Relaxed crystal structures

Na3TaSe4 (Pmn21), relaxed in r2SCAN+rVV10:
{"group": "Pmn2_1", "cell": {"a": 9.328, "b": 8.234, "c": 6.142}, "sites": [["Na", "4b", 0.2314, 0.3337, 0], ["Na", "2a", 0, 0.1568, 0.5024], ["Ta", "2a", 0, 0.8215, 1.0991], ["Se", "4b", 0.2176, 0.6828, 0.9933], ["Se", "2a", 0, 0.104, 0.9965], ["Se", "2a", 0, 0.8162, 0.4849]]}

Na3TaSe4 (P21), relaxed in r2SCAN+rVV10:
{"group": "P2_1", "cell": {"a": 8.353, "b": 6.122, "c": 8.577, "beta": 98.51}, "sites": [["Na", "2a", 0.3587, 0.0225, 1.0639], ["Na", "2a", 0.3742, -0.0121, 0.6117], ["Na", "2a", 0.1352, 0.5, 0.8285], ["Ta", "2a", 0.8098, 0.1037, 0.6998], ["Se", "2a", 0.6278, 1.014, 0.8902], ["Se", "2a", 0.6832, 0.99, 0.4426], ["Se", "2a", 0.0836, 0.9942, 0.796], ["Se", "2a", 0.8165, 0.4888, 0.685]]}

CsNa2TaSe4 (I-42m), relaxed in r2SCAN+rVV10:
{"group": "I-42m", "cell": {"a": 7.549, "c": 9.092}, "sites": [["Ta", "2a", 0, 0, 0], ["Cs", "2b", 0, 0, 0.5], ["Na", "4d", 0, 0.5, 0.25], ["Se", "8i", 0.1845, 0.1845, 0.1508]]}

CsNa2TaSe4 (I-42m), relaxed in r2SCAN:
{"group": "I-42m", "cell": {"a": 7.597, "c": 9.251}, "sites": [["Ta", "2a", 0, 0, 0], ["Cs", "2b", 0, 0, 0.5], ["Na", "4d", 0, 0.5, 0.25], ["Se", "8i", 0.1832, 0.1832, 0.149]]}

Cs2Na2SiSe4 (Ibam), relaxed in r2SCAN+rVV10:
{"group": "Ibam", "cell": {"a": 6.829, "b": 11.714, "c": 14.395}, "sites": [["Si", "4a", 0, 0, 0.25], ["Na", "8g", 0, 0.2984, 0.25], ["Cs", "8j", 0.7429, 0.1295, 0], ["Se", "16k", 0.183, 0.111, 0.1516]]}

Na4SiSe4 (P42/nmc), relaxed in r2SCAN+rVV10:
{"group": "P4_2/nmc", "origin": 1, "cell": {"a": 8.813, "c": 6.848}, "sites": [["Si", "2a", 0, 0, 0], ["Se", "8g", 0, 0.2166, 0.1846], ["Na", "8f", 0.285, 0.285, 0]]}

Na4SiSe4 (P-421c), relaxed in r2SCAN+rVV10:
{"group": "P-42_1c", "cell": {"a": 7.913, "c": 7.122}, "sites": [["Si", "2a", 0, 0, 0], ["Se", "8e", 0.0894, 0.2229, 0.1795], ["Na", "8e", 0.1984, 0.5874, 0.0297]]}

K2Na2SiSe4 (P-4), relaxed in r2SCAN+rVV10:
{"group": "P-4", "cell": {"a": 8.302, "c": 7.41}, "sites": [["Si", "1a", 0, 0, 0], ["Si", "1d", 0.5, 0.5, 0.5], ["Se", "4h", 0.0894, 0.2031, 0.1844], ["Se", "4h", 0.423, 0.7257, 0.3432], ["K", "4h", 0.1973, 0.574, 0.0441], ["Na", "4h", 0.2932, 0.0977, 0.4779]]}

K2Na2SiSe4 (Ccc2), relaxed in r2SCAN+rVV10:
{"group": "Ccc2", "cell": {"a": 11.748, "b": 11.655, "c": 7.502}, "sites": [["Si", "4c", 0.25, 0.25, 0], ["Se", "8d", 0.4008, 0.3045, 0.1734], ["Se", "8d", 0.3222, 0.1021, 0.8302], ["K", "8d", 0.6405, 0.4366, 0.0364], ["Na", "8d", 0.451, 0.8569, 0.9738]]}

K2Na2SiSe4 (Ibam), relaxed in r2SCAN+rVV10:
{"group": "Ibam", "cell": {"a": 7.171, "b": 10.666, "c": 13.937}, "sites": [["Si", "4a", 0, 0, 0.25], ["Na", "8g", 0, 0.3178, 0.25], ["K", "8j", 0.8071, 0.1325, 0], ["Se", "16k", 0.1805, 0.1148, 0.1467]]}
